Relaxed structures: Pnma NdRhO3(001) on P-4m2 HgCdTe2(100) [zincblende (110)]

2 cells of NdRhO3(001) on 3 of HgCdTe2(100), with [010] along [011]; the film is strained by +3.2% and −2.9% in the plane and +0.5% along its normal. The learned potential PET-MAD placed the film on the substrate, for up to three pairs of terminations. DFT then relaxed up to 6 Å on each side of the interface, with the rest of the substrate held and the rest of the film rigid, and the same atoms of each slab alone.

The strained slab of Pnma NdRhO3(001) alone (36 Nd, 108 O and 36 Rh atoms), relaxed in r2SCAN+rVV10:
180
Lattice="4.6089 6.5552 0 -9.2178 6.5552 0 0 0 38.4" pbc="T T F"
O -8.04 7.127 7.502
O -5.911 10.171 7.496
O -3.479 3.955 7.723
O -1.412 6.911 7.714
Nd -3.91 11.389 8.014
O 3.389 6.191 8.121
O -1.687 9.803 8.075
Nd -1.402 4.701 8.401
Nd -6.236 8.133 8.474
Rh -0.314 1.364 8.57
Rh -5.033 4.824 8.616
Rh 2.07 4.757 8.571
Rh -2.746 8.088 8.605
Nd 0.274 8.411 8.602
O 0.552 3.29 8.904
O -4.252 6.706 8.854
O -2.105 2.145 9.515
O 0.724 6.187 9.51
O -6.829 5.533 9.562
O -4.023 9.541 9.554
O -4.556 3.854 10.256
O -1.727 7.918 10.279
O 0.144 0.889 10.395
O 2.665 4.476 10.399
O -1.876 5.008 10.598
O -6.442 8.26 10.727
Nd 2.604 6.739 11.041
Nd -2.141 10.111 11.072
Rh -2.859 3.235 11.151
Rh -7.504 6.55 11.202
Rh -0.542 6.535 11.156
Rh -5.195 9.838 11.209
Nd 0.86 3.067 11.322
Nd -3.756 6.358 11.262
O 0.736 8.07 11.72
O -4.017 11.452 11.732
O -5.849 5.898 12.225
O -4.035 8.481 12.223
O -1.258 2.708 12.281
O 0.493 5.191 12.272
O -3.541 4.279 12.8
O -1.753 6.828 12.809
O -8.139 7.517 12.893
O -6.324 10.109 12.899
O 2.905 6.529 13.354
O -1.704 9.807 13.354
Nd -1.434 4.69 13.778
Nd -6.042 7.968 13.778
Rh -0.569 1.633 13.883
Rh -5.178 4.91 13.883
Rh 1.734 4.912 13.886
Rh -2.875 8.19 13.886
Nd 0.297 8.411 13.991
Nd -4.312 11.688 13.991
O 0.566 3.296 14.415
O -4.043 6.574 14.415
O -2.189 2.256 14.93
O -6.798 5.534 14.93
O 0.584 6.273 14.904
O -4.024 9.55 14.904
O 0.117 0.614 15.524
O -4.492 3.891 15.524
O 2.891 4.631 15.552
O -1.718 7.909 15.552
O -1.736 4.933 16.038
O -6.345 8.211 16.038
Nd 2.601 6.772 16.467
Nd -2.007 10.049 16.467
Rh -2.875 3.273 16.571
Rh -0.571 6.549 16.57
Rh -7.484 6.551 16.571
Rh -5.18 9.826 16.57
Nd 0.871 3.052 16.673
Nd -3.737 6.329 16.673
O 0.603 8.166 17.101
O -4.006 11.444 17.101
O -1.254 2.652 17.619
O 0.577 5.191 17.591
O -5.863 5.929 17.619
O -4.032 8.469 17.591
O -3.559 4.291 18.209
O -1.734 6.83 18.236
O -8.168 7.569 18.209
O -6.343 10.107 18.236
O 2.905 6.529 18.726
O -1.704 9.807 18.726
Nd -1.434 4.69 19.149
Nd -6.042 7.968 19.149
Rh -0.569 1.633 19.255
Rh -5.178 4.91 19.255
Rh 1.734 4.912 19.258
Rh -2.875 8.19 19.258
Nd 0.297 8.411 19.363
Nd -4.312 11.688 19.363
O 0.566 3.296 19.787
O -4.043 6.574 19.787
O -2.189 2.256 20.302
O -6.798 5.534 20.302
O 0.584 6.273 20.276
O -4.024 9.55 20.276
O 0.117 0.614 20.896
O -4.492 3.891 20.896
O 2.891 4.631 20.924
O -1.718 7.909 20.924
O -1.736 4.933 21.409
O -6.345 8.211 21.409
Nd 2.601 6.772 21.838
Nd -2.007 10.049 21.838
Rh -2.875 3.273 21.943
Rh -0.571 6.549 21.942
Rh -7.484 6.551 21.943
Rh -5.18 9.826 21.942
Nd 0.871 3.052 22.044
Nd -3.737 6.329 22.044
O 0.603 8.166 22.473
O -4.006 11.444 22.473
O -1.254 2.652 22.99
O 0.577 5.191 22.963
O -5.863 5.929 22.99
O -4.032 8.469 22.963
O -3.559 4.291 23.581
O -1.734 6.83 23.608
O -8.168 7.569 23.581
O -6.343 10.107 23.608
O 2.905 6.529 24.098
O -1.704 9.807 24.098
Nd -1.434 4.69 24.521
Nd -6.042 7.968 24.521
Rh -0.569 1.633 24.627
Rh -5.178 4.91 24.627
Rh 1.734 4.912 24.629
Rh -2.875 8.19 24.629
Nd 0.297 8.411 24.735
Nd -4.312 11.688 24.735
O 0.566 3.296 25.159
O -4.043 6.574 25.159
O 0.584 6.273 25.648
O -4.024 9.55 25.648
O -2.189 2.256 25.674
O -6.798 5.534 25.674
O 0.121 0.647 26.292
O -4.488 3.925 26.292
O 2.892 4.607 26.301
O -1.716 7.884 26.301
O -1.767 4.949 26.837
O -6.376 8.226 26.837
Nd 2.657 6.725 27.335
Nd -1.952 10.002 27.335
Rh -2.868 3.271 27.375
Rh -7.477 6.549 27.375
Rh -0.566 6.55 27.368
Rh -5.174 9.828 27.368
Nd 0.925 3.035 27.479
Nd -3.683 6.312 27.479
O 0.685 8.121 27.906
O -3.924 11.399 27.906
O -1.246 2.539 28.287
O 0.703 5.277 28.255
O -5.855 5.817 28.287
O -3.905 8.555 28.255
O -3.589 4.239 29.054
O -1.721 6.877 29.059
O -8.198 7.517 29.054
O -6.33 10.155 29.059
O 3.04 6.423 29.823
O -1.569 9.701 29.823
Rh -0.723 1.737 30.004
Rh -5.332 5.015 30.004
Rh 1.561 4.981 30.004
Rh -3.048 8.259 30.004
Nd 0.427 8.263 30.208
Nd -4.182 11.541 30.208
Nd -1.527 4.742 30.263
Nd -6.136 8.02 30.263
O 0.445 3.351 30.468
O -4.164 6.628 30.468
O -2.197 2.569 31.033
O -6.806 5.847 31.033
O 0.293 6.1 31.031
O -4.315 9.378 31.031

The interface (15 Cd, 15 Hg, 36 Nd, 108 O, 36 Rh and 30 Te atoms), relaxed in r2SCAN+rVV10:
240
Lattice="4.6089 6.5552 0 -9.2178 6.5552 0 0 0 60.48" pbc="T T F"
Te 0.003 1.511 7.164
Te -4.606 8.066 7.164
Te 0.003 8.066 7.164
Cd -2.301 2.846 7.984
Cd -6.91 9.401 7.984
Cd -2.301 9.401 7.984
Hg 0.003 0.12 9.587
Hg -4.606 6.675 9.587
Hg 0.003 6.675 9.587
Te -6.912 4.975 9.755
Te -2.304 4.975 9.755
Te 2.305 4.975 9.755
Te 0 1.646 12.009
Cd -2.304 3.278 12.009
Cd 2.304 3.278 12.009
Te -4.609 8.201 12.009
Te 0 8.201 12.009
Cd -2.304 9.833 12.009
Hg 0 0 14.314
Te -2.304 4.909 14.314
Te 2.304 4.909 14.314
Hg -4.609 6.555 14.314
Hg 0 6.555 14.314
Te -2.304 11.464 14.314
Te 0 1.646 16.618
Cd -2.304 3.278 16.618
Cd 2.304 3.278 16.618
Te -4.609 8.201 16.618
Te 0 8.201 16.618
Cd -2.304 9.833 16.618
Hg 0 0 18.923
Te -2.304 4.909 18.923
Te 2.304 4.909 18.923
Hg -4.609 6.555 18.923
Hg 0 6.555 18.923
Te -2.304 11.464 18.923
Te 0 1.646 21.227
Cd -2.304 3.278 21.227
Cd 2.304 3.278 21.227
Te -4.609 8.201 21.227
Te 0 8.201 21.227
Cd -2.304 9.833 21.227
Hg 0 0 23.532
Te -2.304 4.909 23.532
Te 2.304 4.909 23.532
Hg -4.609 6.555 23.532
Hg 0 6.555 23.532
Te -2.304 11.464 23.532
Te 0.05 2.074 25.39
Te -0.201 8.282 25.795
Cd -2.524 3.319 25.901
Cd -2.474 9.976 25.945
Te -4.571 8.009 25.965
Cd -6.705 9.867 25.957
Te 2.579 5.653 27.496
Hg -8.572 7.026 27.469
Hg -3.822 6.154 27.82
Te -1.514 4.477 28.24
Hg 0.146 7.223 28.41
Te -2.606 11.405 28.391
O 2.902 5.625 29.5
O 0.459 1.956 29.602
O -4.233 5.448 29.884
O -1.637 9.018 29.871
O -4.473 8.263 30.096
Nd -6.734 9.741 30.156
Nd -4.15 3.174 30.591
Rh -0.865 3.275 30.582
Rh 1.346 6.52 30.628
O 0.698 4.582 30.664
Rh -3.231 9.959 30.657
Nd -8.99 6.527 30.788
Rh -5.582 6.584 30.772
Nd -2.48 6.965 30.873
O -2.295 1.785 31.059
O -6.987 5.171 31.335
O -5.064 10.626 31.621
O -2.062 4.686 31.655
O -0.271 7.168 31.729
O -6.837 8.003 31.692
O -0.161 2.829 32.434
O -4.455 6.437 32.425
O -2.735 8.932 32.383
O 2.05 5.97 32.483
O -4.612 3.469 32.803
O 0.02 0.156 33
Nd -0.061 5.101 33.132
Nd -4.9 8.622 33.239
Rh -3.291 5.016 33.326
Rh -1.017 8.258 33.339
Rh -7.976 8.313 33.371
Rh -5.683 11.572 33.364
Nd -1.918 1.528 33.471
Nd -6.478 4.787 33.558
O -1.957 6.498 33.869
O -6.833 9.945 33.863
O -2.254 3.663 34.427
O -6.776 6.976 34.387
O -4.018 10.877 34.38
O 0.589 7.746 34.459
O -4.456 5.314 35.006
O -1.692 9.256 35.002
O 0.146 2.03 35.064
O 2.928 5.944 35.07
O 0.152 4.992 35.512
O -4.456 8.27 35.512
Nd -4.186 3.153 35.936
Nd -8.795 6.431 35.936
Rh -1.019 3.375 36.044
Rh -5.628 6.653 36.044
Rh 1.287 6.651 36.041
Rh -3.322 9.928 36.041
Nd 2.153 3.596 36.149
Nd -2.456 6.874 36.149
O -2.186 1.759 36.573
O -6.795 5.037 36.573
O -2.168 4.736 37.062
O -0.333 7.274 37.088
O -6.777 8.013 37.062
O -4.942 10.552 37.088
O 0.138 3.094 37.71
O 1.973 5.632 37.682
O -4.471 6.372 37.71
O -2.636 8.909 37.682
O -4.489 3.396 38.195
O -9.098 6.674 38.195
Nd -0.151 5.235 38.624
Nd -4.76 8.512 38.624
Rh -3.324 5.012 38.728
Rh -7.933 8.29 38.728
Rh -1.019 8.292 38.729
Rh -5.628 11.569 38.729
Nd -1.881 1.515 38.831
Nd -6.49 4.792 38.831
O -2.15 6.63 39.259
O -6.759 9.907 39.259
O -2.176 3.654 39.749
O -6.785 6.931 39.749
O 0.602 7.67 39.776
O -4.007 10.947 39.776
O 0.122 2.015 40.394
O -4.487 5.293 40.394
O 2.906 6.032 40.367
O -1.703 9.309 40.367
O 0.152 4.992 40.884
O -4.456 8.27 40.884
Nd -4.186 3.153 41.307
Nd -8.795 6.431 41.307
Rh -1.019 3.375 41.416
Rh -5.628 6.653 41.416
Rh 1.287 6.651 41.413
Rh -3.322 9.928 41.413
Nd 2.153 3.596 41.521
Nd -2.456 6.874 41.521
O -2.186 1.759 41.945
O -6.795 5.037 41.945
O -2.168 4.736 42.434
O -6.777 8.013 42.434
O -0.333 7.274 42.46
O -4.942 10.552 42.46
O 0.138 3.094 43.082
O 1.973 5.632 43.053
O -4.471 6.372 43.082
O -2.636 8.909 43.053
O -4.489 3.396 43.567
O -9.098 6.674 43.567
Nd -0.151 5.235 43.996
Nd -4.76 8.512 43.996
Rh -3.324 5.012 44.1
Rh -7.933 8.29 44.1
Rh -1.019 8.292 44.101
Rh -5.628 11.569 44.101
Nd -1.881 1.515 44.202
Nd -6.49 4.792 44.202
O -2.15 6.63 44.631
O -6.759 9.907 44.631
O -2.176 3.654 45.121
O -6.785 6.931 45.121
O 0.602 7.67 45.148
O -4.007 10.947 45.148
O 2.906 6.032 45.739
O -1.703 9.309 45.739
O 0.122 2.015 45.765
O -4.487 5.293 45.765
O 0.152 4.992 46.255
O -4.456 8.27 46.255
Nd -4.186 3.153 46.679
Nd -8.795 6.431 46.679
Rh -1.019 3.375 46.787
Rh -5.628 6.653 46.787
Rh 1.287 6.651 46.785
Rh -3.322 9.928 46.785
Nd 2.153 3.596 46.892
Nd -2.456 6.874 46.892
O -2.186 1.759 47.317
O -6.795 5.037 47.317
O -2.168 4.736 47.805
O -0.333 7.274 47.831
O -6.777 8.013 47.805
O -4.942 10.552 47.831
O 1.977 5.665 48.45
O -2.632 8.943 48.45
O 0.14 3.07 48.459
O -4.469 6.347 48.459
O 0.089 0.134 48.995
O -4.52 3.412 48.995
Rh -3.318 5.013 49.525
Nd -0.096 5.188 49.493
Rh -7.927 8.291 49.525
Rh -1.012 8.29 49.533
Nd -4.705 8.466 49.493
Rh -5.621 11.567 49.533
Nd -1.827 1.498 49.637
Nd -6.436 4.775 49.637
O -2.068 6.584 50.064
O -6.676 9.861 50.064
O -2.049 3.74 50.413
O -6.658 7.018 50.413
O 0.61 7.558 50.445
O -3.999 10.835 50.445
O 0.135 2.063 51.217
O -4.474 5.34 51.217
O 2.875 5.98 51.212
O -1.733 9.257 51.212
O 0.287 4.886 51.98
O -4.322 8.164 51.98
Rh -1.192 3.444 52.162
Rh -5.801 6.722 52.162
Rh 1.133 6.755 52.162
Rh -3.476 10.033 52.162
Nd -4.28 3.205 52.421
Nd 2.283 3.449 52.366
Nd -8.888 6.483 52.421
Nd -2.326 6.726 52.366
O -2.308 1.814 52.626
O -6.917 5.091 52.626
O -2.459 4.563 53.189
O -0.341 7.587 53.191
O -7.068 7.841 53.189
O -4.95 10.865 53.191
